Relaxed crystal structures

Cs2Au3Hg (Pmma), relaxed in r2SCAN+rVV10:
{"group": "Pmma", "cell": {"a": 5.69, "b": 7.05, "c": 9.089}, "sites": [["Cs", "2e", 0.25, 0, 0.3755], ["Cs", "2f", 0.25, 0.5, 0.1407], ["Au", "2a", 0, 0, 0], ["Au", "4k", 0.25, 0.2036, 0.7853], ["Hg", "2f", 0.25, 0.5, 0.5862]]}

Cs2PtAu (P-3m1), relaxed in r2SCAN+rVV10:
{"group": "P-3m1", "cell": {"a": 5.683, "c": 5.221}, "sites": [["Cs", "2d", "1/3", "2/3", 0.2724], ["Au", "1a", 0, 0, 0], ["Pt", "1b", 0, 0, 0.5]]}

Cs2PdAu (P-3m1), relaxed in r2SCAN+rVV10:
{"group": "P-3m1", "cell": {"a": 5.69, "c": 5.279}, "sites": [["Cs", "2d", "1/3", "2/3", 0.2606], ["Au", "1a", 0, 0, 0], ["Pd", "1b", 0, 0, 0.5]]}

Cs3PtAu2 (P63/mmc), relaxed in r2SCAN+rVV10:
{"group": "P6_3/mmc", "cell": {"a": 5.698, "c": 15.842}, "sites": [["Cs", "4f", "1/3", "2/3", 0.0724], ["Cs", "2d", "1/3", "2/3", 0.75], ["Pt", "2a", 0, 0, 0], ["Au", "4e", 0, 0, 0.1651]]}

Cs3PtAu2 (P63/mmc), relaxed in PBEsol:
{"group": "P6_3/mmc", "cell": {"a": 5.664, "c": 15.802}, "sites": [["Cs", "4f", "1/3", "2/3", 0.071], ["Cs", "2d", "1/3", "2/3", 0.75], ["Pt", "2a", 0, 0, 0], ["Au", "4e", 0, 0, 0.1652]]}

Cs4PtAu3 (P-3m1), relaxed in r2SCAN+rVV10:
{"group": "P-3m1", "cell": {"a": 5.702, "c": 10.655}, "sites": [["Cs", "2d", "1/3", "2/3", 0.1056], ["Cs", "2d", "1/3", "2/3", 0.6361], ["Pt", "1a", 0, 0, 0], ["Au", "2c", 0, 0, 0.2461], ["Au", "1b", 0, 0, 0.5]]}

CsKAu2 (P-6m2), relaxed in r2SCAN+rVV10:
{"group": "P-6m2", "cell": {"a": 5.602, "c": 5.338}, "sites": [["K", "1c", "1/3", "2/3", 0], ["Cs", "1f", "2/3", "1/3", 0.5], ["Au", "2g", 0, 0, 0.2491]]}

Cs4PtAu3 (C2/m), relaxed in r2SCAN+rVV10:
{"group": "C2/m", "cell": {"a": 14.571, "b": 5.71, "c": 10.629, "beta": 137.34}, "sites": [["Cs", "4i", 0.327, 0, 0.4452], ["Cs", "4i", 0.3394, 0, 0.9589], ["Pt", "2a", 0, 0, 0], ["Au", "2c", 0, 0, 0.5], ["Au", "4i", 0.0003, 0, 0.2475]]}

Cs4PtAu3 (C2/m), relaxed in PBEsol:
{"group": "C2/m", "cell": {"a": 14.52, "b": 5.681, "c": 10.592, "beta": 137.39}, "sites": [["Cs", "4i", 0.3256, 0, 0.4419], ["Cs", "4i", 0.3407, 0, 0.9599], ["Pt", "2a", 0, 0, 0], ["Au", "2c", 0, 0, 0.5], ["Au", "4i", 0.0004, 0, 0.2478]]}

Cs4PtAu3 (P-6m2), relaxed in r2SCAN+rVV10:
{"group": "P-6m2", "cell": {"a": 5.781, "c": 10.564}, "sites": [["Cs", "1a", 0, 0, 0], ["Cs", "1b", 0, 0, 0.5], ["Cs", "2h", "1/3", "2/3", 0.2151], ["Pt", "1e", "2/3", "1/3", 0], ["Au", "1f", "2/3", "1/3", 0.5], ["Au", "2i", "2/3", "1/3", 0.2477]]}

CsAu (Cmcm), relaxed in r2SCAN+rVV10:
{"group": "Cmcm", "cell": {"a": 4.965, "b": 12.506, "c": 4.919}, "sites": [["Cs", "4c", 0, 0.1433, 0.25], ["Au", "4c", 0, 0.4391, 0.25]]}

Cs4PtAu3 (P2/m), relaxed in r2SCAN+rVV10:
{"group": "P2/m", "cell": {"a": 9.93, "b": 5.707, "c": 5.297, "beta": 90.54}, "sites": [["Cs", "2m", 0.3242, 0, 0.2442], ["Cs", "2n", 0.8409, 0.5, 0.2328], ["Pt", "1a", 0, 0, 0], ["Au", "1c", 0, 0, 0.5], ["Au", "1e", 0.5, 0.5, 0], ["Au", "1h", 0.5, 0.5, 0.5]]}
